Relaxed structures: I41/amd Mo2N(001) on Im-3m W(100)

1 cell of Mo2N(001) on 2 of W(100), with [010] along [01-1]; the film is strained by +5.0% and +5.0% in the plane and −4.4% along its normal. The learned potential PET-MAD placed the film on the substrate, for up to three pairs of terminations. DFT then relaxed up to 6 Å on each side of the interface, with the rest of the substrate held and the rest of the film rigid, and the same atoms of each slab alone.

The interface (12 Mo, 6 N and 16 W atoms), relaxed in r2SCAN+rVV10:
34
Lattice="3.1589 3.1589 0 -3.1589 3.1589 0 0 0 35.84" pbc="T T F"
W -1.573 1.579 6.79
W -1.573 4.738 6.79
W -3.156 3.159 8.184
W 0.002 3.159 8.184
W -1.579 1.579 9.835
W 1.58 1.579 9.835
W 0 0 11.379
W 0 3.159 11.379
W 1.578 1.578 12.984
W 1.579 4.737 12.975
W -0.002 3.154 14.547
W -0.002 6.312 14.536
W 1.576 4.731 16.126
W -1.58 4.733 16.156
W 0.002 6.314 17.632
W -0.005 3.141 17.735
Mo 1.528 4.712 19.345
Mo -1.554 4.74 19.474
N -0.011 6.202 19.626
Mo 0.03 3.082 21.205
N -1.488 1.52 21.406
Mo 0.066 0.087 21.622
Mo -1.49 4.761 23.124
N 0.064 3.216 23.268
Mo -1.602 1.623 23.454
Mo 0.006 0.058 24.977
N -1.458 4.678 25.157
Mo 0.082 3.134 25.325
Mo -1.517 1.576 26.988
N -2.98 3.034 26.993
Mo -1.538 4.753 27.209
Mo 0.085 3.141 28.744
Mo -0.138 0.185 28.891
N -1.615 1.666 29.102

The strained slab of I41/amd Mo2N(001) alone (12 Mo and 6 N atoms), relaxed in r2SCAN+rVV10:
18
Lattice="3.1589 3.1589 0 -3.1589 3.1589 0 0 0 23.04" pbc="T T F"
N -0.02 0.069 6.603
Mo -1.655 1.701 6.833
Mo -1.514 4.724 6.989
Mo 0.066 3.142 8.522
N -1.393 1.445 8.746
Mo -3.109 3.162 8.71
Mo -1.499 4.709 10.404
N 0.088 3.121 10.585
Mo -1.577 1.626 10.772
Mo 0.009 0.044 12.269
N -1.454 4.664 12.449
Mo 0.085 3.12 12.617
Mo -1.514 1.562 14.28
N -2.977 3.02 14.284
Mo -1.535 4.739 14.501
Mo 0.088 3.127 16.035
Mo -0.135 0.171 16.183
N -1.611 1.652 16.394
